Relaxed crystal structures

Y3Cu4Si4 (Immm), relaxed in r2SCAN:
{"group": "Immm", "cell": {"a": 13.677, "b": 6.521, "c": 4.129}, "sites": [["Y", "2d", 0.5, 0, 0.5], ["Y", "4e", 0.1306, 0, 0], ["Cu", "8n", 0.3317, 0.1893, 0], ["Si", "4f", 0.2161, 0.5, 0], ["Si", "4h", 0, 0.184, 0.5]]}

Y3Ni2Zn2Si4 (C2/m), relaxed in r2SCAN:
{"group": "C2/m", "cell": {"a": 15.28, "b": 4.135, "c": 6.544, "beta": 116.48}, "sites": [["Y", "2c", 0, 0, 0.5], ["Y", "4i", 0.1297, 0, 0.1328], ["Ni", "4i", 0.3263, 0, 0.5185], ["Zn", "4i", 0.3374, 0, 0.1569], ["Si", "4i", 0.2161, 0, 0.6913], ["Si", "4i", 0.4905, 0, 0.8051]]}

Y3Pd2Zn2Si4 (C2/m), relaxed in r2SCAN:
{"group": "C2/m", "cell": {"a": 15.432, "b": 4.199, "c": 6.715, "beta": 115.73}, "sites": [["Y", "2c", 0, 0, 0.5], ["Y", "4i", 0.1281, 0, 0.1213], ["Pd", "4i", 0.3259, 0, 0.5162], ["Zn", "4i", 0.3393, 0, 0.1491], ["Si", "4i", 0.2168, 0, 0.7212], ["Si", "4i", 0.4929, 0, 0.8124]]}

YPd2Si (Pnma), relaxed in r2SCAN:
{"group": "Pnma", "cell": {"a": 7.332, "b": 6.932, "c": 5.515}, "sites": [["Y", "4c", 0.0291, 0.25, 0.1425], ["Pd", "8d", 0.1768, 0.0521, 0.5939], ["Si", "4c", 0.377, 0.25, 0.857]]}

Y2Pd3ZnSi2 (P21), relaxed in r2SCAN:
{"group": "P2_1", "cell": {"a": 7.6, "b": 6.831, "c": 5.427, "beta": 89.28}, "sites": [["Y", "2a", 0.0371, 0.25, 0.1357], ["Y", "2a", 0.5458, 0.2356, 0.3564], ["Zn", "2a", 0.1794, 0.0604, 0.6204], ["Pd", "2a", 0.1715, 0.4401, 0.5959], ["Pd", "2a", 0.6698, 0.0595, 0.885], ["Pd", "2a", 0.6826, 0.4648, 0.9298], ["Si", "2a", 0.3916, 0.2784, 0.8531], ["Si", "2a", 0.8761, 0.265, 0.6449]]}

Y2Cu2BeSi3 (Amm2), relaxed in r2SCAN:
{"group": "Amm2", "cell": {"a": 3.936, "b": 3.981, "c": 16.601}, "sites": [["Y", "2b", 0.5, 0, 0.647], ["Y", "2a", 0, 0, 0.8543], ["Cu", "2b", 0.5, 0, 0.0015], ["Cu", "2a", 0, 0, 0.5007], ["Be", "2a", 0, 0, 0.2168], ["Si", "2a", 0, 0, 0.0831], ["Si", "2b", 0.5, 0, 0.281], ["Si", "2b", 0.5, 0, 0.4231]]}

Y2Fe2ZnSi3 (Amm2), relaxed in r2SCAN:
{"group": "Amm2", "cell": {"a": 3.983, "b": 3.892, "c": 17.526}, "sites": [["Y", "2b", 0.5, 0, 0.641], ["Y", "2a", 0, 0, 0.8503], ["Fe", "2b", 0.5, 0, -0.0033], ["Fe", "2a", 0, 0, 0.4933], ["Zn", "2a", 0, 0, 0.2118], ["Si", "2a", 0, 0, 0.0751], ["Si", "2b", 0.5, 0, 0.2813], ["Si", "2b", 0.5, 0, 0.4166]]}

Y2Co2ZnSi3 (Amm2), relaxed in r2SCAN:
{"group": "Amm2", "cell": {"a": 3.945, "b": 3.888, "c": 16.876}, "sites": [["Y", "2b", 0.5, 0, 0.639], ["Y", "2a", 0, 0, 0.8589], ["Co", "2b", 0.5, 0, 0], ["Co", "2a", 0, 0, 0.4978], ["Zn", "2a", 0, 0, 0.2137], ["Si", "2a", 0, 0, 0.0683], ["Si", "2b", 0.5, 0, 0.2864], ["Si", "2b", 0.5, 0, 0.4296]]}
